Relaxed structures: GaAs0.9375P0.0625/AlAs on GaAs0.1875P0.8125(001)

Each layer is strained to the substrate's lattice, and an alloy is one quasirandom cell.

Bulk AlAs, strained in its (001) plane (AlAs), relaxed in r2SCAN+rVV10:
{"group": "I-4m2", "cell": {"a": 3.872, "c": 5.844}, "sites": [["Al", "2a", 0, 0, 0], ["As", "2d", 0, 0.5, 0.75]]}

A superlattice of the two layers (24 Al, 47 As, 24 Ga and 1 P atoms), relaxed in r2SCAN:
96
Lattice="7.7442 0 0 0 7.7442 0 0 0 34.8755" pbc="T T T"
Ga 0 0.002 0.708
Ga 0 3.87 0.708
Ga 3.872 3.873 0.706
Ga 3.872 7.743 0.706
As 1.935 0.002 2.158
As 5.809 0.002 2.158
As 1.935 3.87 2.158
As 5.809 3.87 2.158
Ga 1.932 1.936 3.613
Ga 5.812 1.936 3.613
Ga 1.935 5.808 3.604
Ga 5.809 5.808 3.604
As 0 1.936 5.076
As 3.872 1.936 5.057
As 0 5.808 5.054
As 3.872 5.808 5.052
Ga 0 3.885 6.519
Ga 3.872 3.874 6.503
Ga 0 7.732 6.519
Ga 3.872 7.742 6.503
As 1.944 3.884 7.962
As 5.8 3.884 7.962
As 1.944 7.733 7.962
As 5.8 7.733 7.962
Ga 1.938 1.936 9.392
Ga 5.807 1.936 9.392
Ga 1.98 5.808 9.435
Ga 5.765 5.808 9.435
As 0 1.936 10.84
As 3.872 1.936 10.839
As 0 5.808 10.841
P 3.872 5.808 10.839
Ga 3.872 3.916 12.244
Ga 3.872 7.7 12.244
Ga 0 3.874 12.287
Ga 0 7.743 12.287
As 1.948 3.881 13.716
As 5.797 3.881 13.716
As 1.948 7.736 13.716
As 5.797 7.736 13.716
Ga 1.95 1.936 15.158
Ga 5.795 1.936 15.158
Ga 1.937 5.808 15.175
Ga 5.808 5.808 15.175
As 0 1.936 16.603
As 3.872 1.936 16.628
As 0 5.808 16.627
As 3.872 5.808 16.63
Al 0 0.006 18.072
Al 3.872 0 18.082
Al 0 3.866 18.072
Al 3.872 3.872 18.082
As 1.933 0.002 19.537
As 5.811 0.002 19.537
As 1.933 3.87 19.537
As 5.811 3.87 19.537
Al 1.935 1.936 20.998
Al 5.809 1.936 20.998
Al 1.934 5.808 20.994
Al 5.81 5.808 20.994
As 0 1.936 22.457
As 3.872 1.936 22.456
As 0 5.808 22.456
As 3.872 5.808 22.452
Al 0 0 23.916
Al 3.872 -0.001 23.914
Al 0 3.872 23.916
Al 3.872 3.873 23.914
As 1.937 0 25.374
As 5.808 0 25.374
As 1.937 3.872 25.374
As 5.808 3.872 25.374
Al 1.936 1.936 26.833
Al 5.808 1.936 26.833
Al 1.936 5.808 26.834
Al 5.808 5.808 26.834
As 0 1.936 28.292
As 3.872 1.936 28.293
As 0 5.808 28.293
As 3.872 5.808 28.293
Al 0 0.001 29.752
Al 3.872 0 29.753
Al 0 3.872 29.752
Al 3.872 3.872 29.753
As 1.936 0 31.212
As 5.808 0 31.212
As 1.936 3.872 31.212
As 5.808 3.872 31.212
Al 1.937 1.936 32.673
Al 5.808 1.936 32.673
Al 1.933 5.808 32.671
Al 5.811 5.808 32.671
As 0 1.936 34.125
As 3.872 1.936 34.127
As 0 5.808 34.129
As 3.872 5.808 34.124
